Relaxed structures from a DFT study of an O vacancy near the interface of amorphous HfO2 on amorphous InGa3Zn2O8

They can include metastable forms and reference structures, such as a clean host or a free molecule. Learned potentials proposed many of the starting structures, and made any amorphous part.

A periodic cell (Ga60Hf80In20O319Zn40, charge +1, net moment 1 μB), relaxed in HSE06:
519
Lattice="11 11 0 -11 11 0 0 0 25.96" pbc="T T T"
O -4.754 8.435 0.002
O 6.283 8.39 0.016
Ga 0.84 4.837 0.144
Ga 0.868 15.883 0.172
O 0.599 1.32 0.383
O 0.644 12.351 0.386
Ga -9.203 9.383 0.56
Ga 1.794 9.351 0.564
O 4.513 5.75 0.722
O -6.705 10.995 0.659
O 4.297 10.982 0.673
O 4.482 16.764 0.728
O 0.519 19.08 0.811
O -0.741 5.841 0.915
O 0.456 8.106 0.864
O -7.574 8.473 0.915
O 3.435 8.46 0.902
O -0.739 16.87 0.938
Zn -6.245 12.891 0.993
Zn 4.761 12.896 0.983
In -1.275 2.438 1.085
In -1.24 13.437 1.101
O -3.276 9.962 1.293
O 7.69 9.98 1.306
O 1.808 5.517 1.618
O -3.836 5.854 1.678
Zn -3.708 11.842 1.681
Zn 7.275 11.86 1.723
O 1.812 16.523 1.672
O -3.823 16.855 1.723
Zn -3.941 7.981 1.754
Zn 7.068 7.966 1.796
In -1.207 9.796 1.818
In 9.754 9.825 1.844
O -10.001 10.369 1.953
O 1.059 10.378 1.951
Zn 5.677 15.597 2.044
Ga -6.513 9.781 2.087
Ga 4.502 9.774 2.11
Ga -9.63 12.285 2.133
Ga 1.409 12.289 2.139
O -4.784 13.61 2.132
O 6.217 13.633 2.127
Zn -5.296 15.564 2.09
Ga 0.503 6.766 2.249
O -7.881 13.022 2.166
O 3.16 13.025 2.192
O -2.018 7.774 2.346
Ga 0.487 17.786 2.257
O 0.551 3.017 2.363
In 3.462 6.772 2.413
O 0.603 14.02 2.402
O -1.984 18.805 2.355
Ga -2.131 5.651 2.514
O -1.632 11.847 2.464
O 9.31 11.876 2.485
O -2.094 14.719 2.545
Ga -2.108 16.602 2.537
In 3.441 17.78 2.454
O -2.078 3.753 2.559
Zn 2.555 3.844 2.634
Zn 2.616 14.847 2.693
O -5.794 8.086 2.85
O 5.219 8.072 2.866
O -5.24 11.051 2.97
O 5.77 11.056 3.02
O 1.719 7.839 3.131
O 1.689 18.864 3.145
O 4.175 4.899 3.321
O 4.222 15.92 3.359
O -0.438 5.812 3.527
O -7.683 10.177 3.461
O 3.344 10.152 3.493
O -0.412 16.787 3.54
Zn -3.437 13.839 3.603
Zn 7.529 13.93 3.593
Ga 1.509 9.645 3.727
Ga -9.514 9.666 3.73
Zn -6.976 12.017 3.69
Zn 4.034 12.005 3.716
Ga 0.062 4.057 3.838
Ga 0.171 15.07 3.886
O -0.705 9.627 3.97
O -0.735 20.652 3.996
O 1.178 11.736 4.092
O -9.862 11.761 4.083
O -2.845 6.052 4.292
O -2.811 17.05 4.302
O 1.808 4.28 4.492
In -1.974 7.959 4.484
Ga 6.721 10.626 4.511
Ga -4.266 10.671 4.457
In -0.909 11.787 4.492
In 10.055 11.785 4.515
In -1.97 18.96 4.501
O 1.901 15.277 4.566
Ga 5.432 7.828 4.727
Ga -5.563 7.901 4.692
O -3.919 8.908 4.688
O 7.067 8.857 4.702
O 3.489 6.913 4.843
O -2.985 11.991 4.896
O 3.448 17.904 4.864
O -0.802 2.948 5.028
O 8.014 11.908 5.004
O -0.735 13.953 5.024
O -4.426 14.577 5.032
Ga 3.36 5.062 5.054
O 6.591 14.558 5.098
Ga 3.464 16.063 5.147
O 3.686 12.931 5.307
O -7.347 12.981 5.254
Ga -3.826 5.201 5.541
Ga -3.769 16.165 5.548
O 1.607 9.279 5.587
O 1.587 20.312 5.583
O 5.896 6.391 5.739
O -5.134 6.458 5.7
O -5.155 11.298 5.942
In 1.907 12.208 6.037
In -9.122 12.289 6.01
Ga 2.773 8.017 6.108
O 5.872 11.174 6.052
Zn -5.953 13.933 6.119
Ga 2.745 19.039 6.096
Zn 5.061 13.891 6.184
O -6.451 8.723 6.296
O -1.296 7.897 6.442
O 4.583 8.619 6.402
O -1.293 18.912 6.465
O -0.199 0.337 6.591
O -0.195 11.311 6.561
O 3.917 4.529 6.725
Zn -0.009 9.315 6.666
Ga -3.564 12.189 6.716
Zn -0.002 20.326 6.689
Ga -0.606 3.396 6.791
Ga 7.44 12.065 6.81
Ga -0.537 14.398 6.789
O 4.079 15.542 6.825
Ga -6.288 10.414 7.055
O -0.559 5.149 7.246
Ga 4.751 10.303 7.176
O -0.425 16.169 7.204
O 1.029 2.695 7.306
O -3.134 5.204 7.272
O 1.055 13.627 7.322
O -3.04 16.147 7.273
Zn -5.365 7.266 7.393
O -8.002 11.034 7.371
O 3.045 10.963 7.406
Zn 5.651 7.108 7.465
O -1.927 13.306 7.475
O -4.687 13.424 7.528
O -1.928 2.31 7.615
Ga -1.962 6.633 7.602
O 6.312 13.299 7.596
Ga -1.852 17.575 7.596
O 2.109 7.333 7.677
O -2.739 10.791 7.718
O 2.042 18.439 7.688
O 8.301 10.733 7.859
Zn 0.795 5.97 8.206
O -3.62 7.674 8.206
Ga 9.909 11.624 8.23
Ga -1.141 11.662 8.164
Zn 0.983 16.862 8.185
O 7.414 7.573 8.254
Ga 3.728 4.686 8.564
O 0.433 9.727 8.635
O -5.252 10.389 8.551
In -3.342 3.635 8.679
O 5.79 10.265 8.683
O 0.381 20.802 8.689
Ga -3.57 9.455 8.8
In -3.139 14.598 8.751
Ga 4.217 15.699 8.752
O -6.458 6.711 8.882
Ga 7.468 9.334 8.857
Ga 2.206 10.278 8.901
Ga -8.828 10.376 8.885
O 4.574 6.374 8.951
Zn 1.806 13.605 9.013
Zn 1.618 2.629 9.057
Zn -5.481 12.533 9.085
O -7.294 13.939 9.093
O -0.84 6.891 9.19
Zn 5.411 12.641 9.22
O 3.781 13.908 9.157
O -0.835 17.879 9.231
Ga 2.829 7.335 9.445
Ga 2.848 18.424 9.418
O 2.211 5.447 9.536
O 3.488 9.083 9.525
O -7.588 9.213 9.58
O 5.994 15.688 9.553
O 2.399 16.475 9.553
Ga -0.311 8.658 9.975
O 1.932 11.718 9.96
O -9.085 11.815 9.961
O -1.149 11.972 9.995
O -3.879 13.15 9.994
O -1.438 14.866 9.991
O -2.074 9.326 10.056
O 9.886 11.958 10.072
Ga -0.253 19.666 10.053
In 6.463 6.511 10.213
In -4.683 6.69 10.186
O 8.944 9.192 10.188
O 7.11 13.153 10.151
O -2.156 4.19 10.428
O 6.484 8.698 10.509
O -4.591 8.881 10.454
Ga -1.294 16.608 10.52
O 1.338 7.822 10.575
Ga 4.904 9.844 10.59
Ga -6.153 9.921 10.63
O -6.204 11.733 10.644
O 1.349 18.798 10.612
Ga -1.473 5.883 10.686
O 4.745 11.666 10.697
O 1.082 3.174 10.799
O 1.343 14.107 10.816
Zn 0.412 11.347 11.039
Ga 8.288 12.072 11.01
Ga -2.764 12.172 10.995
In -7.639 13.068 11.117
O -2.864 6.902 11.169
Zn -10.497 11.495 11.201
In 3.276 12.993 11.243
O -2.919 16.795 11.332
Ga 1.948 15.862 11.351
Ga 1.806 4.83 11.468
O 3.532 4.084 11.628
Ga -3.06 8.926 11.623
Zn 7.304 14.596 11.612
O -0.067 5.365 11.73
Ga 7.898 9.081 11.722
O 0.087 16.273 11.684
O 0.016 9.54 11.801
O 3.584 15.03 11.754
O 5.215 6.548 11.863
O -5.898 6.694 11.883
In -0.543 14.062 11.93
O 0.124 20.62 11.85
In -0.659 3.159 12.144
O -3.325 10.837 12.15
O 7.578 10.836 12.187
O 4.596 9.329 12.321
O -6.475 9.451 12.364
Ga 1.135 8.06 12.465
O 8.438 13.168 12.521
O -2.556 13.268 12.476
Ga 1.168 19.028 12.5
Ga 4.772 4.976 12.576
Zn -3.186 15.225 12.556
Ga 4.784 16.075 12.562
O 2.083 6.366 12.8
O 0.056 12.2 12.754
O 2.13 17.288 12.818
O 0.133 1.325 12.934
O -8.065 12.095 12.88
O 2.923 11.958 12.988
Zn 5.736 7.977 13.137
O 6.292 15.168 13.058
Zn -5.311 8.125 13.155
O 7.686 8.077 13.161
O -4.927 14.867 13.198
O 1.306 3.825 13.335
O -3.4 8.37 13.312
Zn -0.645 10.404 13.424
O -0.359 18.393 13.392
O -0.396 7.473 13.459
Zn 10.425 10.449 13.465
O 1.076 14.579 13.482
Zn 3.558 10.194 13.592
Zn -7.578 10.302 13.571
O -1.539 15.372 13.677
Hf 0.215 16.471 13.833
O -1.264 4.229 13.874
Hf 0.238 5.594 13.916
O 2.129 8.666 13.996
Hf -3.586 11.853 14.049
O 2.166 19.622 14.025
Hf 1.807 2.106 14.131
Hf 7.423 11.91 14.138
Hf 1.561 12.782 14.172
O 4.234 5.308 14.345
O 4.282 16.227 14.393
Zn -2.053 7.633 14.474
Zn -2.001 18.538 14.492
Hf 3.183 6.99 14.682
O -2.09 10.724 14.682
O 8.893 10.733 14.676
Hf 3.168 17.905 14.693
O 5.754 13.085 14.788
O -6.043 7.869 14.941
O 4.948 7.99 14.907
O -5.278 12.853 14.908
O 0.501 10.773 15.014
Hf 5.72 15.06 15.121
O 0.357 21.534 15.132
O -4.776 10.473 15.229
Hf -5.704 14.807 15.208
O 6.123 10.659 15.258
O -2.487 13.165 15.289
O 1.618 16.691 15.319
O 1.663 5.775 15.37
O -7.9 10.815 15.409
O 8.56 13.168 15.368
O -7.796 13.905 15.444
O 3.281 10.614 15.486
O 3.037 13.457 15.52
O -3.941 15.916 15.643
O -0.99 16.921 15.577
O -3.691 5.097 15.698
O -0.902 5.97 15.676
O 0.705 1.96 15.815
Hf -2.088 15.154 15.772
Hf -1.866 4.147 15.857
O 0.482 13.056 15.876
O -2.924 7.929 16.139
O 7.962 7.976 16.054
Hf 1.579 9.476 16.149
Hf 10.012 11.817 16.097
Hf -1.09 11.854 16.11
Hf 4.576 12 16.126
Hf -9.41 9.418 16.158
Hf -6.22 11.57 16.285
Hf -4.778 8.722 16.374
Hf 6.148 8.885 16.409
O 2.754 7.748 16.583
O 2.728 18.66 16.579
O -0.016 19.064 16.731
O 0.027 8.137 16.761
O -0.002 4.035 17.004
O -0.095 15.088 17
Hf 0.607 17.135 17.027
Hf 0.683 6.216 17.101
O 5.395 14.972 17.107
Hf 1.94 3.004 17.179
Hf 1.815 13.972 17.172
O -5.707 14.987 17.205
O 5.475 7.194 17.53
O -6.2 9.763 17.479
O -0.981 10.399 17.518
O 10.023 10.363 17.506
O -5.464 7.178 17.613
O 5.919 12.197 17.627
O -4.905 12.179 17.704
O -2.598 15.299 17.707
Hf -1.9 19.466 17.714
O -2.525 4.23 17.776
Hf -1.867 8.498 17.809
O -7.428 12.76 17.805
Hf -4.25 16.573 17.826
O -1.361 1.797 17.89
Hf -4.128 5.559 17.891
O 4.903 9.716 17.898
O 7.439 9.652 17.915
O -8.856 10.081 17.899
O 2.102 10.175 17.866
O -1.495 12.856 17.877
O 3.468 12.871 17.912
O 2.186 4.85 18.014
O -3.603 9.587 18.01
O 2.124 15.84 17.975
Hf -7.313 8.067 18.418
Hf 3.696 8.061 18.439
O 1.182 1.855 18.646
O 1.009 12.787 18.625
O -2.798 17.835 18.643
O -2.74 6.805 18.705
Hf 5.256 13.803 18.84
Hf -0.865 3.597 18.915
O -0.226 5.714 18.909
Hf -5.7 13.783 18.869
Hf -0.954 14.667 18.872
O -0.258 16.781 18.888
O 1.675 7.498 18.985
O 1.695 18.556 19.028
Hf 6.381 10.915 19.218
Hf -0.837 11.488 19.238
Hf -4.426 11.004 19.332
Hf 10.049 11.357 19.274
Hf -8.287 11.495 19.302
Hf 2.66 11.492 19.348
O -4.891 15.714 19.507
O 6.156 15.669 19.519
O -0.901 19.443 19.535
O -0.846 8.38 19.579
O 3.841 17.381 19.615
O 3.861 6.43 19.671
O 6.901 13.052 19.806
Hf 1.802 5.613 19.935
O -4.019 13.087 19.872
Hf 1.775 16.646 19.895
O -7.512 9.418 20.007
O -6.309 11.931 19.978
O 4.606 11.926 20.003
O 3.254 9.408 20.078
O -2.52 10.812 20.147
O 8.326 10.789 20.113
O -10.201 10.764 20.152
O 0.799 10.752 20.185
O -2.148 15.539 20.239
O -2.076 4.467 20.31
O 0.719 14.935 20.309
O -1.061 2.026 20.441
O 0.77 3.893 20.358
O -6.83 14.419 20.449
Hf -1.571 17.506 20.421
Hf -1.518 6.459 20.469
Hf 0.972 8.751 20.531
O -1.129 13.115 20.465
O 4.174 14.44 20.451
Hf 0.899 19.759 20.509
O 6.114 9.745 20.939
O -4.767 9.783 20.963
O 2.336 12.625 21.146
Hf 4.746 5.311 21.202
O -8.576 12.523 21.151
Hf 4.71 16.327 21.203
O 0.426 6.756 21.278
O -2.902 7.673 21.34
Hf -3.362 14.304 21.323
Hf 7.53 14.305 21.251
O 0.38 17.802 21.264
O -2.96 18.693 21.318
Hf 0.625 2.236 21.497
Hf 0.549 13.356 21.549
O 2.645 16.628 21.728
O 2.68 5.593 21.756
Hf -6.567 9.072 21.846
Hf -2.813 9.615 21.83
Hf 8.065 9.632 21.812
Hf 4.354 9.042 21.875
O -0.771 20.496 21.912
O -4.394 4.931 22.025
O -5.704 7.198 21.98
O 5.284 7.182 22.019
O -0.659 9.441 21.969
Hf -6.763 13.008 22.035
Hf 4.177 13.013 22.023
O -4.372 15.914 22.028
O 2.291 8.42 22.145
O 2.297 19.467 22.067
O -1.885 16.709 22.45
O -1.877 5.72 22.523
O -6.703 10.972 22.536
O 4.194 10.962 22.532
O -4.753 13.168 22.529
O 6.183 13.167 22.506
O -2.346 2.793 22.875
O -6.757 14.969 22.915
O 4.197 14.987 22.905
Hf -3.768 17.683 22.949
Hf -3.77 6.702 22.96
O -2.283 13.84 22.964
O 0.497 3.41 23.111
Hf 1.637 6.751 23.086
O 0.471 14.517 23.148
Hf 1.642 17.813 23.055
O 0.438 0.909 23.222
O 0.435 11.966 23.244
O 7.181 8.712 23.495
O -3.839 8.751 23.451
O -2.273 10.737 23.497
O 8.641 10.764 23.491
Hf -0.379 21.164 23.726
Hf -1.311 4.288 23.792
Hf -0.271 10.155 23.772
Hf -1.353 15.422 23.894
O 0.331 19.241 23.946
O 0.383 8.197 24.004
O -6.75 8.921 24.002
O 4.268 8.93 24.019
O -7.818 12.702 24.016
O 3.162 12.718 24.043
O 3.099 6.354 24.42
Hf -3.893 13.229 24.43
Hf 7.083 13.228 24.39
O 3.092 17.379 24.391
O 0.287 5.768 24.477
O -5.226 5.99 24.471
O 5.792 5.977 24.471
O 0.318 16.827 24.502
Hf -7.049 10.855 24.563
Hf 3.916 10.865 24.568
Hf 1.28 2.138 24.671
O -4.893 11.324 24.712
O 6.061 11.328 24.686
Hf 1.261 13.212 24.675
O -2.507 17.577 24.716
Hf 4.132 4.486 24.796
O -2.595 6.761 24.763
Hf 4.132 15.509 24.787
O -2.961 3.973 24.98
O -9.053 10.336 24.981
O 1.909 10.29 24.965
Hf -3.478 9.948 25.126
Hf 7.477 9.963 25.149
O -2.981 14.961 25.062
Hf -0.813 7.349 25.381
Hf -6.387 7.476 25.362
Hf 4.634 7.462 25.352
O -5.588 14.017 25.416
O 5.417 14.033 25.403
Hf -0.804 18.383 25.384
O -0.338 3.472 25.501
O 2.316 3.804 25.461
O -1.367 9.43 25.501
O -0.326 14.525 25.543
O 2.329 14.848 25.477
O -1.417 20.421 25.498
Zn -3.761 5.515 25.771
Zn -3.795 16.517 25.816
O -2.764 12.327 25.894
O 8.188 12.337 25.889
